Relaxed structures from a DFT study of perovskite SrTiO3; (111) film clamped to the lattice of SrMoO3

They can include metastable forms, forms that only their symmetry keeps from distorting, and reference structures, such as a clean host or a free molecule. Many lattices were held, and may come from another functional. Learned potentials proposed many of the starting structures, and made any amorphous part.

A crystal, started in the perovskite structure (12 O, 4 Sr and 4 Ti atoms), relaxed in PBEsol while clamped as a (111) film:
20
Lattice="3.8842 3.892 -0.058 3.9511 -3.9511 0 0.0669 0.0591 -7.8442" pbc="T T T"
O 4.036 -1.822 -6.098
O 6.1 0.002 -6.028
Ti 1.99 -1.863 -5.873
Ti 5.907 -1.883 -5.912
O 1.939 0.032 -5.926
O 4.003 1.854 -5.867
O 2.189 -1.975 -3.992
O 5.849 -1.932 -4.021
Sr 3.932 0.06 -3.961
Sr 3.965 -3.863 -3.931
O 3.97 2.07 -2.205
O 2.149 0.002 -2.076
Ti 1.956 -1.883 -1.961
Ti 5.875 -1.922 -1.98
O 5.823 -0.027 -2.033
O 4.003 -2.097 -1.916
O 2.122 1.917 -0.099
O 5.782 1.96 -0.128
Sr 3.932 -3.891 -0.01
Sr 3.898 0.029 -0.037

A crystal, started in the perovskite structure (12 O, 4 Sr and 4 Ti atoms), relaxed in r2SCAN+rVV10 while clamped as a (111) film:
20
Lattice="3.8942 3.898 -0.0623 3.961 -3.961 0 0.0668 0.0631 -7.8598" pbc="T T T"
O 4.046 -1.851 -6.073
O 6.082 0.003 -6.048
Ti 1.997 -1.866 -5.889
Ti 5.924 -1.89 -5.928
O 1.971 0.035 -5.928
O 4.013 1.892 -5.912
O 2.157 -1.984 -3.999
O 5.895 -1.927 -4.03
Sr 3.946 0.057 -3.977
Sr 3.979 -3.876 -3.943
O 3.979 2.047 -2.174
O 2.121 0.003 -2.087
O 4.013 -2.069 -1.951
Ti 1.963 -1.89 -1.967
Ti 5.891 -1.929 -1.99
O 5.865 -0.029 -2.03
O 1.934 -1.927 -0.069
O 2.09 1.914 -0.1
Sr 3.946 -3.904 -0.016
Sr 3.912 0.022 -0.044

A crystal, started in the perovskite structure (12 O, 4 Sr and 4 Ti atoms), relaxed in LDA while clamped as a (111) film:
20
Lattice="3.8442 3.8448 -0.0708 3.9191 -3.9191 0 0.0749 0.0743 -7.7674" pbc="T T T"
O 3.994 -1.789 -6.036
O 6.037 0.016 -6.041
Ti 5.88 -1.885 -5.873
Ti 2 -1.857 -5.83
O 1.915 0.053 -5.793
O 3.957 1.852 -5.81
O 5.787 -1.833 -3.978
Sr 3.957 -3.84 -3.905
O 2.166 -2.009 -3.943
Sr 3.919 0.042 -3.941
O 3.919 2.056 -2.188
O 2.118 0.016 -2.122
Ti 1.961 -1.885 -1.954
Ti 5.845 -1.931 -1.981
O 3.957 -2.067 -1.891
O 5.759 -0.021 -1.945
O 1.868 -1.833 -0.059
Sr 3.882 0.004 -0.057
O 2.091 1.836 -0.094
Sr 3.919 -3.877 -0.022
